Relaxed structures from a DFT study of S on Ge's site next to interstitial O in Ge (Fd-3m); at the measured lattice

They can include metastable forms, forms that only their symmetry keeps from distorting, and reference structures, such as a clean host or a free molecule. Many lattices were held, and may come from another functional. Learned potentials proposed many of the starting structures, and made any amorphous part.

A supercell with the defect (215 Ge, 1 O and 1 S atoms), relaxed in r2SCAN:
217
Lattice="-16.9712 0.0001 0 -0.0001 16.9732 0 0 0 -16.9735" pbc="T T T"
Ge -16.26 0.714 -16.28
Ge -2.108 3.543 -16.26
Ge -13.416 3.586 -16.343
Ge -10.648 6.348 -16.318
Ge -16.256 6.369 -16.279
Ge -4.943 6.372 -16.256
Ge -13.441 9.188 -16.278
Ge -7.783 9.186 -16.273
Ge -2.113 9.189 -16.268
Ge -16.26 12.017 -16.28
Ge -10.61 12.004 -16.267
Ge -4.944 12.005 -16.264
Ge -7.775 14.831 -16.269
Ge -2.104 14.846 -16.262
Ge -13.439 14.851 -16.26
Ge -4.924 0.708 -16.245
Ge -7.573 3.638 -16.099
Ge -10.319 0.878 -15.967
Ge -0.693 2.122 -14.852
Ge -14.839 4.944 -14.877
Ge -9.225 4.976 -14.865
Ge -12.018 7.772 -14.872
Ge -6.355 7.794 -14.851
Ge -0.691 7.782 -14.86
Ge -14.838 10.614 -14.863
Ge -9.189 10.597 -14.851
Ge -3.52 10.603 -14.85
Ge -12.002 13.44 -14.857
Ge -6.361 13.416 -14.852
Ge -0.684 13.438 -14.854
Ge -14.842 16.284 -14.859
Ge -12.012 2.253 -14.836
Ge -3.518 4.957 -14.843
Ge -3.514 16.261 -14.842
Ge -6.238 2.125 -14.731
Ge -9.095 16.186 -14.715
Ge -13.392 0.716 -13.463
Ge -13.433 6.361 -13.455
Ge -16.254 9.199 -13.45
Ge -7.716 0.713 -13.364
Ge -2.102 0.706 -13.428
Ge -16.247 3.537 -13.446
Ge -10.584 3.579 -13.379
Ge -7.763 6.364 -13.446
Ge -2.104 6.373 -13.439
Ge -10.606 9.177 -13.444
Ge -4.934 9.192 -13.428
Ge -13.423 12.027 -13.446
Ge -7.775 12.006 -13.43
Ge -2.107 12.024 -13.443
Ge -10.605 14.816 -13.386
Ge -4.946 14.843 -13.44
Ge -16.243 14.855 -13.436
Ge -4.862 3.555 -13.346
Ge -14.824 2.125 -12.038
Ge -9.177 2.126 -11.995
Ge -3.475 2.115 -11.967
Ge -12.021 4.981 -12.002
Ge -6.354 4.958 -12.006
Ge -0.692 4.95 -12.03
Ge -14.844 7.78 -12.042
Ge -9.182 7.777 -12.023
Ge -3.522 7.776 -12.015
Ge -12.01 10.606 -12.035
Ge -6.352 10.604 -12.013
Ge -0.698 10.607 -12.034
Ge -14.832 13.44 -12.026
Ge -9.178 13.41 -11.995
Ge -3.528 13.433 -12.028
Ge -12.007 16.276 -12.014
Ge -6.322 16.254 -11.979
Ge -0.69 16.264 -12.02
Ge -16.248 0.71 -10.614
Ge -10.602 0.711 -10.588
Ge -4.929 0.709 -10.577
Ge -13.428 3.54 -10.605
Ge -7.771 3.544 -10.586
Ge -2.089 3.548 -10.578
Ge -16.262 6.374 -10.622
Ge -10.598 6.372 -10.595
Ge -4.951 6.375 -10.593
Ge -13.436 9.195 -10.628
Ge -7.776 9.196 -10.598
Ge -2.115 9.2 -10.608
Ge -16.263 12.024 -10.623
Ge -10.607 12.009 -10.596
Ge -4.943 12.025 -10.601
Ge -7.773 14.846 -10.589
Ge -13.431 14.86 -10.605
Ge -2.123 14.853 -10.611
Ge -12.019 2.131 -9.181
Ge -6.359 2.123 -9.176
Ge -0.689 2.123 -9.184
Ge -14.856 4.958 -9.208
Ge -9.193 4.954 -9.176
Ge -3.539 4.951 -9.184
Ge -12.028 7.783 -9.21
Ge -6.367 7.784 -9.179
Ge -0.708 7.778 -9.2
Ge -14.854 10.605 -9.213
Ge -9.193 10.611 -9.18
Ge -3.536 10.606 -9.19
Ge -12.015 13.443 -9.196
Ge -6.358 13.434 -9.178
Ge -0.713 13.431 -9.207
Ge -14.849 16.269 -9.194
Ge -9.188 16.265 -9.177
Ge -3.534 16.257 -9.179
Ge -13.448 0.716 -7.778
Ge -7.785 0.714 -7.762
Ge -2.139 0.712 -7.78
Ge -16.266 3.548 -7.781
Ge -10.611 3.54 -7.76
Ge -4.956 3.54 -7.761
Ge -13.442 6.367 -7.794
Ge -7.785 6.37 -7.763
Ge -2.135 6.375 -7.779
Ge -16.27 9.194 -7.789
Ge -10.612 9.18 -7.798
Ge -4.96 9.202 -7.77
Ge -13.443 12.019 -7.8
Ge -7.781 12.03 -7.762
Ge -2.13 12.024 -7.779
Ge -16.278 14.849 -7.794
Ge -4.954 14.849 -7.759
Ge -10.615 14.857 -7.765
Ge -14.857 2.139 -6.373
Ge -6.382 4.945 -6.351
Ge -12.04 4.96 -6.366
Ge -0.721 4.957 -6.375
Ge -14.861 7.777 -6.376
Ge -9.213 7.781 -6.366
Ge -3.552 7.781 -6.361
Ge -12.035 10.582 -6.407
Ge -6.377 10.607 -6.353
Ge -0.719 10.603 -6.372
Ge -14.866 13.428 -6.39
Ge -3.544 13.43 -6.354
Ge -12.034 16.277 -6.362
Ge -6.375 16.27 -6.351
Ge -0.734 16.263 -6.39
Ge -9.2 2.121 -6.344
Ge -3.548 2.123 -6.346
Ge -9.195 13.453 -6.347
Ge -16.306 0.713 -5.001
Ge -13.449 3.536 -4.951
Ge -16.283 6.367 -4.957
Ge -10.62 6.368 -4.955
Ge -13.45 9.195 -4.961
Ge -2.141 9.196 -4.951
Ge -16.28 12.021 -4.96
Ge -10.608 11.967 -5.005
Ge -13.459 14.838 -4.98
Ge -2.137 14.857 -4.951
Ge -4.983 0.711 -4.919
Ge -10.67 0.751 -4.933
Ge -2.125 3.54 -4.947
Ge -7.84 3.582 -4.925
Ge -4.968 6.363 -4.948
Ge -7.789 9.181 -4.949
Ge -4.969 12.024 -4.943
Ge -7.794 14.887 -4.907
Ge -14.857 4.964 -3.553
Ge -12.037 7.784 -3.552
Ge -12.055 13.345 -3.636
Ge -14.92 16.254 -3.613
Ge -0.704 2.127 -3.543
Ge -12.002 2.217 -3.494
Ge -6.405 2.175 -3.519
Ge -9.327 4.904 -3.49
Ge -3.541 4.957 -3.543
Ge -6.382 7.765 -3.529
Ge -0.725 7.781 -3.543
Ge -14.87 10.603 -3.546
Ge -9.202 10.596 -3.541
Ge -3.555 10.605 -3.533
Ge -6.375 13.442 -3.524
Ge -0.725 13.431 -3.542
Ge -9.287 16.288 -3.509
Ge -3.544 16.271 -3.525
Ge -13.53 0.729 -2.264
Ge -7.836 6.339 -2.163
Ge -10.654 14.713 -2.224
Ge -7.717 0.627 -2.111
Ge -2.114 0.707 -2.123
Ge -16.256 3.541 -2.13
Ge -4.933 3.533 -2.113
Ge -13.447 6.37 -2.132
Ge -2.128 6.361 -2.121
Ge -16.28 9.186 -2.131
Ge -10.614 9.177 -2.128
Ge -4.963 9.181 -2.121
Ge -13.448 12.004 -2.134
Ge -7.792 12.015 -2.12
Ge -2.124 12.004 -2.126
Ge -16.275 14.845 -2.138
Ge -4.918 14.813 -2.114
Ge -10.437 3.326 -1.932
Ge -12.222 16.096 -1.01
Ge -11.971 4.92 -0.84
Ge -6.348 4.989 -0.752
Ge -14.841 2.114 -0.726
Ge -3.517 2.121 -0.698
Ge -0.699 4.953 -0.717
Ge -14.853 7.785 -0.727
Ge -9.192 7.767 -0.712
Ge -3.532 7.782 -0.707
Ge -12.024 10.599 -0.72
Ge -6.368 10.603 -0.71
Ge -0.706 10.601 -0.716
Ge -14.85 13.436 -0.723
Ge -9.213 13.429 -0.712
Ge -3.511 13.415 -0.696
Ge -6.303 16.219 -0.678
Ge -0.699 16.263 -0.714
O -10.896 0.263 -0.546
S -8.397 1.68 -0.053
